Relaxed surfaces of HfTi2Nb4Mo (C2/m)

Miller indices refer to the conventional cell with roughly a = 20.2 Å, b = 4.6 Å, c = 9.4 Å, beta = 103.3°. A slab's termination, or an adsorbate's site, needn't be the most stable one. Unless it was free, the lattice is the bulk crystal's, which may come from another functional.

A (010) slab (15 Hf, 15 Mo, 60 Nb and 30 Ti atoms), relaxed in r2SCAN:
120
Lattice="9.4079 0 0 4.6276 19.7814 0 0 0 24.2431" pbc="T T F"
Hf 0 0 7.431
Ti 1.963 5.123 7.388
Ti 12.073 14.658 7.388
Hf 4.627 6.578 7.541
Nb 7.245 8.175 7.545
Nb 6.791 11.607 7.545
Hf 9.408 13.203 7.541
Nb 2.476 1.519 7.573
Nb 9.442 3.198 7.591
Ti 4.543 3.311 7.572
Nb 4.732 9.829 7.574
Nb 9.303 9.952 7.574
Ti 9.492 16.47 7.572
Nb 4.594 16.583 7.591
Nb 11.56 18.263 7.573
Mo 4.704 0 7.726
Ti 6.92 1.644 7.723
Nb 7.118 4.874 7.733
Mo 9.4 6.641 7.709
Nb 2.149 8.306 7.663
Nb 11.886 11.476 7.663
Mo 4.635 13.141 7.709
Nb 6.918 14.908 7.733
Ti 7.115 18.138 7.723
Hf 2.398 3.4 9.737
Ti 2.436 6.557 9.73
Ti 11.6 13.224 9.73
Hf 11.638 16.382 9.737
Nb 2.308 0.057 9.823
Nb 4.763 1.629 9.835
Nb 9.34 1.729 9.764
Mo 7.069 3.276 9.836
Ti 4.967 4.821 9.752
Nb 7.02 6.628 9.804
Ti 9.451 8.228 9.841
Nb 4.63 8.293 9.774
Mo 2.314 9.891 9.811
Hf 7.018 9.891 9.811
Nb 9.406 11.489 9.774
Ti 4.585 11.554 9.841
Nb 7.015 13.153 9.804
Ti 9.068 14.961 9.752
Mo 6.966 16.506 9.836
Nb 4.696 18.053 9.764
Nb 9.273 18.153 9.835
Nb 11.727 19.725 9.823
Nb 9.381 5.015 9.851
Nb 4.654 14.767 9.851
Hf 0 0 12.122
Mo 4.704 0 12.122
Nb 2.464 1.56 12.122
Ti 6.948 1.688 12.122
Nb 9.5 3.232 12.122
Ti 4.531 3.384 12.122
Nb 7.07 4.839 12.122
Ti 2.041 5.156 12.122
Hf 4.619 6.537 12.122
Mo 9.401 6.623 12.122
Nb 7.188 8.132 12.122
Nb 2.218 8.283 12.122
Nb 4.716 9.806 12.122
Nb 9.32 9.976 12.122
Nb 11.818 11.499 12.122
Nb 6.847 11.649 12.122
Mo 4.634 13.159 12.122
Hf 9.416 13.244 12.122
Ti 11.995 14.626 12.122
Nb 6.966 14.943 12.122
Ti 9.505 16.398 12.122
Nb 4.535 16.549 12.122
Ti 7.087 18.094 12.122
Nb 11.571 18.221 12.122
Nb 2.308 0.057 14.42
Nb 4.763 1.629 14.408
Mo 7.069 3.276 14.407
Nb 9.381 5.015 14.393
Nb 7.02 6.628 14.439
Ti 9.451 8.228 14.402
Mo 2.314 9.891 14.432
Hf 7.018 9.891 14.432
Ti 4.585 11.554 14.402
Nb 7.015 13.153 14.439
Nb 4.654 14.767 14.393
Mo 6.966 16.506 14.407
Nb 9.273 18.153 14.408
Nb 11.727 19.725 14.42
Nb 9.34 1.729 14.479
Hf 2.398 3.4 14.506
Ti 4.967 4.821 14.491
Ti 2.436 6.557 14.513
Nb 4.63 8.293 14.469
Nb 9.406 11.489 14.469
Ti 11.6 13.224 14.513
Ti 9.068 14.961 14.491
Hf 11.638 16.382 14.506
Nb 4.696 18.053 14.479
Mo 4.704 0 16.517
Ti 6.92 1.644 16.52
Nb 7.118 4.874 16.51
Mo 9.4 6.641 16.535
Mo 4.635 13.141 16.535
Nb 6.918 14.908 16.51
Ti 7.115 18.138 16.52
Nb 2.149 8.306 16.58
Nb 11.886 11.476 16.58
Nb 2.476 1.519 16.671
Nb 9.442 3.198 16.653
Ti 4.543 3.311 16.671
Hf 4.627 6.578 16.702
Nb 7.245 8.175 16.698
Nb 4.732 9.829 16.669
Nb 9.303 9.952 16.669
Nb 6.791 11.607 16.698
Hf 9.408 13.203 16.702
Ti 9.492 16.47 16.671
Nb 4.594 16.583 16.653
Nb 11.56 18.263 16.671
Hf 0 0 16.812
Ti 1.963 5.123 16.855
Ti 12.073 14.658 16.855

A (512) slab (15 Hf, 15 Mo, 60 Nb and 30 Ti atoms), relaxed in r2SCAN:
120
Lattice="13.1887 0 0 6.3924 14.006 0 0 0 24.4994" pbc="T T F"
Ti 11.325 0.354 7.414
Ti 8.457 13.712 7.519
Hf 3.392 2.401 7.607
Hf 9.882 6.989 7.559
Nb 14.827 9.203 7.643
Ti 6.41 11.707 7.646
Nb 6.601 2.389 7.695
Ti 13.379 2.382 7.7
Nb 8.365 4.457 7.697
Nb 4.921 4.898 7.663
Nb 6.649 6.884 7.675
Nb 13.214 7.137 7.692
Nb 11.5 9.501 7.67
Nb 13.13 11.583 7.669
Hf 16.47 11.685 7.718
Nb 8.275 0.088 7.838
Mo 9.916 2.295 7.835
Ti 11.677 4.609 7.812
Nb 14.848 4.878 7.756
Mo 3.284 7.074 7.846
Nb 5.004 9.199 7.825
Ti 8.149 9.418 7.774
Mo 9.9 11.659 7.784
Nb 11.457 13.882 7.751
Hf 6.455 13.997 9.638
Nb 11.597 6.952 9.847
Nb 3.416 0.053 9.896
Nb 5.114 2.261 9.93
Nb 1.703 2.416 9.875
Nb 11.579 2.398 9.889
Nb 3.375 4.652 9.913
Nb 9.921 4.711 9.911
Mo 13.252 4.708 9.913
Nb 8.204 7.054 9.894
Mo 6.576 9.291 9.925
Nb 9.894 9.26 9.866
Ti 16.398 9.42 9.889
Ti 18.258 11.427 9.935
Nb 8.19 11.614 9.853
Ti 14.62 11.876 9.861
Ti 16.447 13.928 9.887
Mo 6.719 0.012 9.989
Ti 8.368 2.271 10.004
Hf 6.644 4.66 9.965
Ti 4.912 7.041 9.979
Nb 14.904 6.992 10.018
Hf 13.211 9.366 10.047
Nb 11.478 11.732 10.012
Nb 11.588 0.146 12.189
Nb 13.332 2.247 12.161
Hf 3.386 2.335 12.25
Mo 9.981 2.335 12.25
Nb 11.671 4.6 12.239
Ti 14.807 4.738 12.207
Ti 13.103 7.126 12.212
Nb 4.978 9.261 12.232
Ti 11.26 9.612 12.207
Mo 9.827 11.707 12.228
Hf 16.406 11.664 12.207
Nb 6.486 11.781 12.21
Nb 8.253 13.852 12.168
Nb 8.291 0.071 12.26
Nb 6.63 2.423 12.338
Nb 8.374 4.524 12.31
Nb 4.912 4.824 12.331
Nb 6.68 6.895 12.289
Mo 3.338 6.97 12.271
Hf 9.948 7.013 12.293
Ti 15.094 9.064 12.293
Nb 8.187 9.415 12.267
Ti 13.251 11.55 12.288
Ti 11.547 13.939 12.292
Hf 0.129 0.01 14.535
Ti 11.594 2.399 14.496
Mo 13.242 4.658 14.51
Nb 14.876 6.945 14.488
Hf 13.143 9.31 14.453
Ti 8.253 11.636 14.521
Nb 11.45 11.684 14.482
Nb 3.398 0.018 14.587
Nb 5.07 2.254 14.625
Nb 8.383 2.273 14.611
Nb 1.659 2.409 14.57
Nb 3.357 4.618 14.604
Ti 9.907 4.749 14.613
Ti 11.734 6.8 14.639
Nb 4.975 7.062 14.647
Ti 8.096 7.249 14.564
Ti 9.957 9.257 14.611
Mo 6.589 9.385 14.574
Nb 16.461 9.416 14.634
Nb 18.15 11.623 14.606
Mo 13.103 13.968 14.586
Nb 16.433 13.965 14.589
Nb 14.757 11.724 14.653
Hf 6.71 4.679 14.862
Ti 8.285 0.062 16.687
Mo 10.046 2.375 16.665
Nb 11.687 4.582 16.661
Nb 14.897 4.795 16.749
Mo 3.265 7.018 16.715
Ti 5.016 9.258 16.725
Nb 8.161 9.477 16.674
Mo 9.881 11.602 16.653
Nb 11.506 13.798 16.743
Nb 11.597 0.214 16.802
Ti 6.582 2.288 16.8
Nb 13.36 2.282 16.805
Hf 9.884 6.991 16.781
Nb 13.224 7.094 16.83
Nb 14.854 9.176 16.83
Nb 13.14 11.539 16.808
Nb 6.516 11.793 16.824
Nb 8.244 13.778 16.836
Hf 3.381 2.269 16.892
Ti 6.755 6.97 16.853
Nb 11.527 9.473 16.856
Hf 16.472 11.687 16.94
Ti 4.708 4.964 16.981
Ti 8.637 4.316 17.085

A (71-2) slab (15 Hf, 15 Mo, 60 Nb and 30 Ti atoms), relaxed in r2SCAN:
120
Lattice="13.1887 0 0 0.1475 13.9682 0 0 0 24.9513" pbc="T T F"
Ti 1.428 4.476 7.59
Hf 3.403 2.221 7.835
Ti 6.64 2.201 7.815
Hf 3.413 6.877 7.806
Nb 6.625 6.985 7.813
Hf 3.465 11.559 7.764
Ti 11.352 0.062 7.908
Nb 11.428 4.73 7.904
Ti 0.174 6.999 7.949
Nb 1.726 9.217 7.931
Ti 8.39 9.344 7.946
Nb 11.455 9.309 7.875
Nb 6.75 11.707 7.857
Nb 1.769 13.88 7.86
Nb 8.344 0.005 7.983
Nb 0.04 2.361 7.969
Mo 9.834 2.382 8.009
Ti 5.274 4.588 8.043
Nb 8.34 4.6 8.009
Mo 9.858 7.062 7.978
Nb 5.299 9.251 7.98
Nb 0.203 11.601 7.998
Nb 5.308 13.835 7.974
Mo 9.973 11.563 8.061
Ti 3.295 4.618 9.901
Ti 11.463 6.988 9.867
Nb 3.411 9.306 10.047
Hf 0.038 0.006 10.129
Ti 8.23 2.313 10.084
Nb 11.531 2.364 10.063
Hf 0.1 4.734 10.113
Nb 8.286 7.028 10.081
Mo 6.692 9.317 10.11
Nb 8.321 11.617 10.118
Nb 11.647 11.645 10.065
Nb 3.434 13.953 10.052
Nb 9.929 0.004 10.205
Nb 1.775 2.331 10.206
Nb 5.062 2.323 10.17
Mo 6.648 4.634 10.161
Nb 9.968 4.668 10.207
Nb 5.044 6.911 10.176
Ti 10.064 9.331 10.23
Hf 13.256 9.259 10.189
Nb 1.9 11.619 10.237
Ti 5.129 11.638 10.195
Mo 6.766 13.936 10.167
Ti 1.943 7.039 10.298
Ti 8.117 9.295 12.18
Nb 8.181 0.012 12.339
Nb 0.062 2.371 12.422
Ti 4.961 4.619 12.377
Nb 8.205 4.651 12.358
Ti 0.076 6.949 12.366
Hf 10.046 7.105 12.441
Nb 5.028 9.348 12.384
Nb 0.139 11.674 12.434
Nb 5.014 13.935 12.429
Mo 3.355 2.328 12.476
Nb 6.649 2.284 12.529
Hf 9.95 2.328 12.476
Nb 1.844 4.689 12.522
Mo 3.408 6.957 12.477
Nb 6.719 6.95 12.517
Hf 10.001 11.519 12.51
Mo 3.45 11.667 12.474
Ti 1.75 0.036 12.574
Nb 11.695 0.004 12.593
Nb 11.719 4.644 12.613
Nb 1.83 9.276 12.567
Ti 6.783 11.675 12.585
Ti 11.93 9.329 12.771
Nb 4.936 2.324 14.745
Nb 9.97 4.652 14.746
Nb 4.958 7.005 14.714
Ti 9.983 9.293 14.722
Ti 4.916 11.585 14.653
Nb 10.079 13.956 14.744
Mo 0.063 0.021 14.79
Nb 1.649 2.333 14.782
Hf 6.672 4.65 14.823
Mo 0.092 4.688 14.785
Ti 1.73 6.986 14.757
Nb 11.726 7.007 14.833
Mo 0.167 9.307 14.842
Hf 6.791 9.365 14.762
Nb 1.815 11.712 14.776
Hf 6.759 13.89 14.839
Nb 8.368 2.291 14.888
Ti 11.669 2.343 14.867
Nb 3.424 4.671 14.9
Nb 8.4 6.979 14.886
Nb 3.448 9.318 14.904
Nb 11.761 11.595 14.87
Ti 3.415 0.038 15.051
Ti 8.584 11.636 15.084
Ti 1.437 0.067 16.908
Nb 11.56 0.056 16.942
Mo 10.066 2.274 16.942
Mo 10.074 7.061 16.891
Nb 6.671 2.294 16.982
Ti 8.548 4.594 17.043
Nb 11.555 4.651 16.968
Nb 1.55 4.789 16.977
Nb 6.656 7.023 16.953
Ti 11.657 9.28 17.006
Nb 1.56 9.373 16.972
Nb 5.133 9.407 17.02
Ti 6.685 11.625 17.002
Mo 10.189 11.562 16.973
Nb 8.619 13.894 17.047
Hf 3.307 2.435 17.116
Ti 0.071 2.454 17.136
Nb 5.089 4.744 17.091
Nb 0.109 6.917 17.094
Nb 8.592 9.315 17.077
Nb 0.233 11.639 17.138
Hf 3.445 11.747 17.146
Hf 3.393 7.065 17.188
Ti 5.283 0.18 17.361

A (10-2) slab (15 Hf, 15 Mo, 60 Nb and 30 Ti atoms), relaxed in r2SCAN:
120
Lattice="4.6216 0 0 0 39.5631 0 0 0 25.0885" pbc="T T F"
Nb 2.311 0.124 7.743
Hf 2.311 36.537 7.701
Hf 2.311 10.019 7.753
Nb 0 38.307 7.83
Ti 0 1.817 7.879
Mo 2.311 3.345 7.932
Nb 0 4.9 7.878
Nb 2.311 6.807 7.895
Nb 0 8.25 7.87
Nb 2.311 13.272 7.914
Ti 2.311 26.239 7.947
Nb 0 30.928 7.882
Ti 2.311 32.716 7.946
Ti 0 34.566 7.858
Nb 0 11.812 8.043
Ti 0 18.022 8.045
Hf 2.311 23.124 7.992
Nb 0 14.986 8.058
Mo 2.311 16.447 8.149
Nb 0 21.397 8.08
Nb 0 27.929 8.118
Mo 2.311 29.491 8.079
Nb 2.311 19.904 8.197
Ti 0 24.941 8.186
Ti 2.311 4.963 9.818
Ti 2.311 34.741 9.837
Ti 0 36.392 9.792
Nb 2.311 1.731 10
Hf 0 32.933 10.016
Mo 0 0.113 10.055
Nb 0 9.894 10.092
Nb 2.311 31.181 10.109
Nb 2.311 38.038 10.109
Ti 0 3.447 10.194
Hf 0 6.605 10.242
Nb 2.311 8.417 10.225
Ti 2.311 11.602 10.232
Mo 0 13.184 10.221
Nb 2.311 14.777 10.25
Ti 2.311 27.902 10.222
Nb 2.311 18.08 10.251
Nb 0 23.05 10.33
Mo 0 26.319 10.344
Nb 0 29.609 10.275
Nb 0 16.545 10.365
Hf 0 19.808 10.366
Nb 2.311 24.779 10.393
Nb 2.311 21.542 10.511
Nb 0 1.614 12.309
Ti 0 14.629 12.299
Mo 2.311 36.325 12.282
Ti 0 37.911 12.253
Nb 2.311 0.099 12.426
Hf 2.311 3.461 12.36
Ti 2.311 6.637 12.401
Nb 0 11.497 12.439
Nb 2.311 33.055 12.351
Nb 0 34.783 12.381
Mo 2.311 9.918 12.544
Nb 0 27.885 12.47
Hf 2.311 29.7 12.544
Nb 0 8.339 12.65
Nb 0 31.514 12.618
Ti 2.311 13.199 12.688
Hf 2.311 16.375 12.729
Nb 2.311 19.737 12.663
Nb 0 24.616 12.708
Nb 2.311 26.344 12.737
Ti 0 5.207 12.789
Nb 0 18.222 12.78
Ti 0 21.488 12.835
Mo 2.311 23.074 12.807
Nb 2.311 37.857 14.577
Hf 0 0.027 14.723
Nb 0 3.291 14.723
Mo 0 33.08 14.744
Nb 2.311 34.62 14.695
Nb 2.311 1.756 14.837
Nb 2.311 5.059 14.839
Hf 0 13.231 14.847
Nb 0 29.79 14.813
Nb 0 36.349 14.759
Mo 0 6.652 14.867
Ti 2.311 8.234 14.857
Nb 2.311 11.419 14.863
Ti 0 16.388 14.895
Ti 2.311 31.497 14.867
Nb 0 9.942 14.996
Mo 0 19.723 15.033
Nb 2.311 21.361 14.979
Nb 2.311 28.218 14.98
Nb 2.311 18.105 15.088
Hf 0 26.466 15.073
Ti 2.311 14.873 15.27
Ti 0 23.007 15.296
Ti 2.311 24.658 15.252
Mo 2.311 3.389 16.939
Ti 0 34.458 16.903
Nb 2.311 39.495 16.892
Ti 0 1.814 17.043
Nb 0 4.85 17.031
Nb 0 8.024 17.045
Mo 2.311 29.908 17.009
Nb 0 31.47 16.971
Nb 0 38.002 17.008
Ti 2.311 26.683 17.143
Ti 2.311 33.16 17.142
Hf 2.311 36.275 17.097
Nb 2.311 6.564 17.174
Nb 0 11.586 17.219
Nb 2.311 13.029 17.194
Nb 0 14.936 17.211
Mo 2.311 16.491 17.157
Ti 0 18.019 17.21
Ti 0 24.833 17.23
Nb 0 28.471 17.207
Hf 2.311 9.817 17.336
Nb 2.311 19.712 17.345
Nb 0 21.092 17.259
Hf 2.311 22.862 17.387

A (100) slab (6 Hf, 6 Mo, 24 Nb and 12 Ti atoms), relaxed in r2SCAN with the first 24 atoms held:
48
Lattice="4.6216 0 0 0 9.4079 0 0 0 33.4074" pbc="T T F"
Nb 2.311 2.315 12.58
Hf 0 4.628 12.64
Mo 0 9.332 12.64
Nb 2.311 6.94 12.701
Nb 2.311 0.027 14.245
Nb 0 7.074 14.192
Ti 0 2.174 14.309
Nb 2.311 4.504 14.389
Mo 2.311 2.279 15.892
Nb 0 4.676 15.879
Hf 2.311 7.043 16.017
Ti 0 9.192 15.988
Ti 2.311 0.246 17.391
Nb 0 2.294 17.493
Nb 2.311 4.571 17.679
Ti 0 6.619 17.781
Ti 2.311 7.081 19.183
Hf 0 9.23 19.155
Nb 2.311 2.189 19.293
Mo 0 4.586 19.279
Nb 0 2.361 20.783
Ti 2.311 4.691 20.863
Nb 0 6.839 20.926
Nb 2.311 9.199 20.979
Ti 0 2.291 7.645
Ti 2.311 9.189 7.803
Nb 2.311 4.798 7.876
Nb 0 6.987 7.982
Ti 0 0.057 9.312
Hf 2.311 2.203 9.305
Nb 0 4.623 9.321
Mo 2.311 7.054 9.35
Nb 2.311 4.755 10.882
Ti 0 7.076 10.96
Nb 2.311 9.235 11.031
Nb 0 2.184 11.058
Mo 2.311 6.904 22.517
Nb 0 9.324 22.466
Hf 2.311 2.27 22.571
Nb 0 4.535 22.643
Nb 0 6.972 24.123
Ti 2.311 9.191 24.13
Nb 0 2.141 24.309
Nb 2.311 4.638 24.258
Mo 0 9.146 25.434
Nb 2.311 2.222 25.666
Ti 2.311 6.997 25.716
Hf 0 4.616 25.878

A (001) slab (12 Hf, 12 Mo, 48 Nb and 24 Ti atoms), relaxed in r2SCAN:
96
Lattice="4.6216 0 0 0 20.3508 0 0 0 33.2893" pbc="T T F"
Mo 0 0.924 7.968
Nb 2.311 19.903 8.177
Nb 0 9.709 8.326
Ti 0 18.396 8.299
Ti 2.311 8.045 8.391
Ti 0 6.793 8.75
Ti 2.311 16.878 8.867
Hf 2.311 4.934 8.956
Hf 0 15.065 8.98
Nb 0 3.217 9.397
Nb 2.311 13.368 9.388
Nb 2.311 1.731 9.822
Nb 0 11.916 9.912
Ti 2.311 10.195 10.124
Ti 0 20.347 10.239
Mo 0 8.66 10.585
Mo 2.311 18.813 10.588
Nb 0 17.259 10.91
Nb 2.311 7.081 10.958
Nb 0 5.343 11.178
Nb 2.311 15.501 11.206
Nb 2.311 3.926 11.749
Nb 0 14.095 11.765
Hf 0 2.22 12.102
Hf 2.311 12.385 12.084
Nb 2.311 0.504 12.421
Nb 0 10.694 12.421
Nb 2.311 9.248 12.874
Nb 0 19.405 12.911
Nb 0 7.478 13.167
Nb 2.311 17.639 13.183
Mo 2.311 5.919 13.522
Mo 0 16.088 13.542
Ti 0 4.43 14.037
Ti 2.311 14.591 14.047
Nb 2.311 2.707 14.341
Nb 0 12.887 14.336
Nb 0 1.297 14.837
Nb 2.311 11.467 14.844
Ti 2.311 7.856 15.183
Hf 0 9.674 15.23
Ti 0 18.019 15.207
Hf 2.311 19.85 15.229
Ti 0 6.612 15.99
Ti 2.311 16.781 15.989
Nb 2.311 4.853 16.146
Nb 0 15.023 16.151
Mo 0 3.321 16.641
Mo 2.311 13.484 16.649
Nb 2.311 1.782 17.138
Nb 0 11.952 17.144
Ti 0 0.024 17.3
Ti 2.311 10.193 17.299
Hf 2.311 7.13 18.059
Ti 0 8.949 18.107
Hf 0 17.306 18.06
Ti 2.311 19.136 18.083
Nb 0 5.338 18.445
Nb 2.311 15.507 18.452
Nb 0 14.098 18.948
Nb 2.311 3.918 18.953
Ti 0 2.214 19.242
Ti 2.311 12.375 19.252
Mo 2.311 0.717 19.747
Mo 0 10.886 19.767
Nb 2.311 9.326 20.122
Nb 0 19.516 20.107
Nb 0 7.557 20.416
Nb 2.311 17.75 20.378
Nb 2.311 6.111 20.869
Nb 0 16.301 20.869
Hf 0 4.42 21.205
Hf 2.311 14.585 21.188
Nb 2.311 2.71 21.524
Nb 0 12.879 21.54
Nb 0 1.304 22.083
Nb 2.311 11.461 22.111
Nb 0 9.724 22.331
Nb 2.311 19.897 22.379
Mo 2.311 8.144 22.704
Mo 0 18.343 22.701
Ti 2.311 16.809 23.05
Ti 0 6.609 23.165
Nb 2.311 4.889 23.377
Nb 0 15.074 23.467
Nb 0 3.437 23.902
Nb 2.311 13.588 23.892
Hf 2.311 1.74 24.309
Hf 0 11.871 24.333
Ti 0 20.277 24.423
Ti 2.311 10.012 24.539
Ti 0 8.76 24.898
Nb 2.311 7.096 24.963
Ti 2.311 18.76 24.99
Nb 0 17.253 25.112
Mo 2.311 15.881 25.322

A (20-1) slab (6 Hf, 6 Mo, 24 Nb and 12 Ti atoms), relaxed in r2SCAN with the first 18 atoms held:
48
Lattice="4.6216 0 0 2.3108 12.1274 0 0 0 29.2645" pbc="T T F"
Nb 4.622 2.607 12.227
Ti 2.311 6.742 12.222
Nb 4.622 10.774 12.197
Nb 4.622 8.071 13.337
Nb 2.311 4.014 13.354
Ti 2.311 12.055 13.404
Ti 2.311 1.338 13.838
Nb 4.622 5.329 14.076
Nb 2.311 9.365 14.092
Hf 4.622 2.532 15.204
Hf 2.311 6.683 15.189
Hf 4.622 10.834 15.173
Nb 2.311 4.002 16.285
Nb 4.622 8.038 16.301
Ti 2.311 12.028 16.539
Ti 2.311 1.312 16.973
Nb 4.622 5.296 17.04
Nb 2.311 9.353 17.023
Hf 4.621 0.033 7.599
Hf 2.31 4.161 7.682
Hf 4.621 7.93 7.671
Nb 2.31 1.312 8.685
Nb 2.31 9.457 8.682
Ti 4.621 5.374 8.956
Nb 4.62 2.639 9.296
Ti 2.31 6.775 9.262
Nb 4.621 10.76 9.325
Nb 2.31 4.073 10.477
Nb 4.621 8.038 10.485
Ti 2.31 12.072 10.451
Mo 2.31 1.298 11.282
Mo 2.311 9.42 11.315
Mo 4.621 5.373 11.42
Nb 4.621 2.616 18.097
Ti 2.311 6.639 18.114
Nb 4.621 10.73 18.096
Mo 2.311 3.96 18.958
Mo 4.622 7.991 19.036
Mo 2.31 12.094 19.003
Ti 2.31 1.332 19.949
Nb 2.31 9.312 19.944
Nb 4.621 5.325 19.958
Nb 4.621 2.643 20.824
Nb 4.62 10.739 20.805
Ti 2.309 6.605 20.874
Nb 2.311 3.963 21.442
Nb 2.309 12.066 21.429
Ti 4.621 8.054 21.459

A (10-1) slab (9 Hf, 9 Mo, 36 Nb and 18 Ti atoms), relaxed in r2SCAN:
72
Lattice="4.6216 0 0 0 20.3155 0 0 0 30.1562" pbc="T T F"
Hf 0 7.633 7.674
Nb 2.311 9.332 8.097
Nb 0 10.71 8.301
Ti 2.311 12.308 8.863
Mo 0 13.785 9.241
Nb 2.311 15.318 9.521
Ti 0 5.478 9.6
Ti 2.311 7.104 9.578
Nb 0 17.172 9.921
Nb 2.311 18.589 10.198
Nb 0 8.602 10.253
Hf 0 0.033 10.401
Mo 2.311 10.202 10.572
Nb 0 11.784 10.9
Nb 2.311 1.762 11.059
Nb 0 3.184 11.255
Ti 0 14.957 11.432
Ti 2.311 13.413 11.474
Nb 2.311 4.894 11.58
Mo 0 6.429 11.913
Hf 2.311 16.484 12.183
Ti 2.311 8.018 12.302
Nb 0 18.265 12.517
Nb 2.311 19.743 12.683
Nb 0 9.684 12.868
Ti 0 1.083 13.141
Nb 2.311 11.191 13.151
Mo 2.311 2.639 13.453
Hf 0 12.952 13.624
Nb 0 4.208 13.781
Nb 2.311 5.913 14.267
Ti 0 16.053 14.316
Ti 2.311 14.58 14.392
Nb 0 7.412 14.485
Nb 2.311 17.676 14.88
Hf 2.311 9.086 15.078
Mo 0 19.244 15.078
Nb 2.311 0.497 15.276
Nb 0 10.761 15.671
Ti 0 2.119 15.841
Ti 2.311 3.592 15.764
Nb 2.311 12.259 15.889
Nb 0 13.964 16.375
Hf 0 5.22 16.532
Mo 2.311 15.533 16.704
Nb 2.311 6.981 17.005
Ti 0 17.09 17.015
Nb 0 8.488 17.289
Nb 2.311 18.744 17.474
Nb 0 20.223 17.64
Ti 2.311 10.155 17.854
Hf 2.311 1.688 17.973
Mo 0 11.743 18.243
Nb 2.311 13.278 18.576
Ti 0 3.215 18.724
Ti 2.311 4.76 18.682
Nb 0 14.988 18.902
Nb 2.311 16.41 19.097
Nb 0 6.388 19.256
Mo 2.311 7.97 19.584
Hf 0 18.139 19.755
Nb 0 9.57 19.904
Nb 2.311 19.899 19.958
Nb 0 1.001 20.235
Nb 2.311 2.855 20.635
Ti 2.311 11.068 20.578
Ti 0 12.695 20.556
Mo 0 4.387 20.915
Ti 2.311 5.864 21.293
Nb 0 7.462 21.855
Nb 2.311 8.84 22.059
Hf 0 10.539 22.482

A (11-2) slab (12 Hf, 12 Mo, 48 Nb and 24 Ti atoms), relaxed in r2SCAN with the first 48 atoms held:
96
Lattice="10.4345 0 0 4.2019 12.5015 0 0 0 26.8659" pbc="T T F"
Nb 9.423 7.211 10.843
Hf 10.346 10.39 10.832
Ti 7.353 11.425 10.797
Hf 4.182 1.902 10.939
Nb 1.062 3.028 10.858
Mo 8.349 4.059 10.874
Nb 5.106 5.081 10.929
Hf 12.481 6.146 10.886
Mo 6.179 8.233 10.897
Nb 13.466 9.264 10.913
Mo 14.582 12.397 10.886
Ti 7.175 0.867 10.975
Ti 6.463 3.163 12.296
Nb 9.394 2.013 12.458
Nb 7.348 6.116 12.508
Nb 4.244 7.209 12.452
Ti 5.214 10.345 12.468
Nb 12.594 11.366 12.464
Nb 1.955 0.851 12.61
Nb 2.958 3.999 12.604
Ti 10.338 5.02 12.601
Nb 11.308 8.156 12.616
Nb 8.204 9.249 12.56
Ti 9.089 12.202 12.773
Hf 7.168 0.961 14.129
Ti 4.175 1.996 14.093
Nb 10.446 10.284 14.14
Mo 11.404 2.968 14.182
Hf 5.206 4.975 14.236
Nb 2.086 6.101 14.155
Mo 9.373 7.132 14.171
Nb 6.129 8.154 14.225
Hf 13.505 9.219 14.182
Mo 7.203 11.306 14.194
Nb 14.489 12.337 14.21
Ti 8.198 3.94 14.271
Ti 7.487 6.236 15.592
Nb 5.268 10.282 15.749
Ti 2.035 0.916 15.764
Nb 9.416 1.937 15.761
Nb 10.418 5.086 15.754
Nb 8.371 9.189 15.804
Nb 2.979 3.924 15.907
Nb 3.981 7.072 15.901
Ti 11.362 8.093 15.897
Nb 12.331 11.229 15.913
Nb 9.228 12.322 15.857
Ti 5.91 2.774 16.069
Hf 11.388 3.012 7.572
Hf 9.329 7.154 7.559
Hf 7.232 11.348 7.61
Nb 8.236 4.114 7.705
Ti 6.154 8.197 7.667
Ti 10.36 10.289 7.718
Nb 4.064 1.989 7.817
Nb 12.462 6.176 7.789
Nb 14.559 12.317 7.763
Mo 7.413 1.023 7.994
Mo 5.317 5.237 7.982
Mo 3.174 9.282 7.964
Ti 9.489 12.494 8.963
Nb 3.144 4.084 9.127
Nb 11.462 8.257 9.114
Nb 1.957 0.927 9.23
Nb 10.309 5.036 9.239
Nb 12.539 11.431 9.223
Nb 6.322 3.02 9.277
Nb 7.23 6.191 9.308
Ti 4.184 7.227 9.269
Ti 8.146 9.173 9.281
Nb 5.182 10.26 9.306
Ti 9.329 1.965 9.357
Hf 8.162 4.077 17.375
Nb 7.219 0.847 17.534
Mo 4.016 1.884 17.526
Nb 11.306 2.923 17.521
Ti 5.167 5.035 17.5
Mo 12.411 6.046 17.496
Hf 6.26 8.01 17.49
Nb 3.105 9.182 17.519
Mo 10.34 10.168 17.486
Nb 7.167 11.221 17.513
Hf 14.511 12.294 17.493
Ti 9.231 7.029 17.552
Nb 2.103 0.907 18.921
Nb 6.049 2.843 18.947
Ti 2.992 3.971 18.931
Nb 3.945 7.033 18.948
Nb 11.405 8.106 18.862
Nb 9.294 12.208 18.889
Nb 9.277 2.01 18.998
Nb 10.419 5.039 18.962
Ti 8.402 9.215 18.995
Nb 5.21 10.163 19.031
Ti 12.272 11.143 18.971
Ti 7.228 5.993 19.266
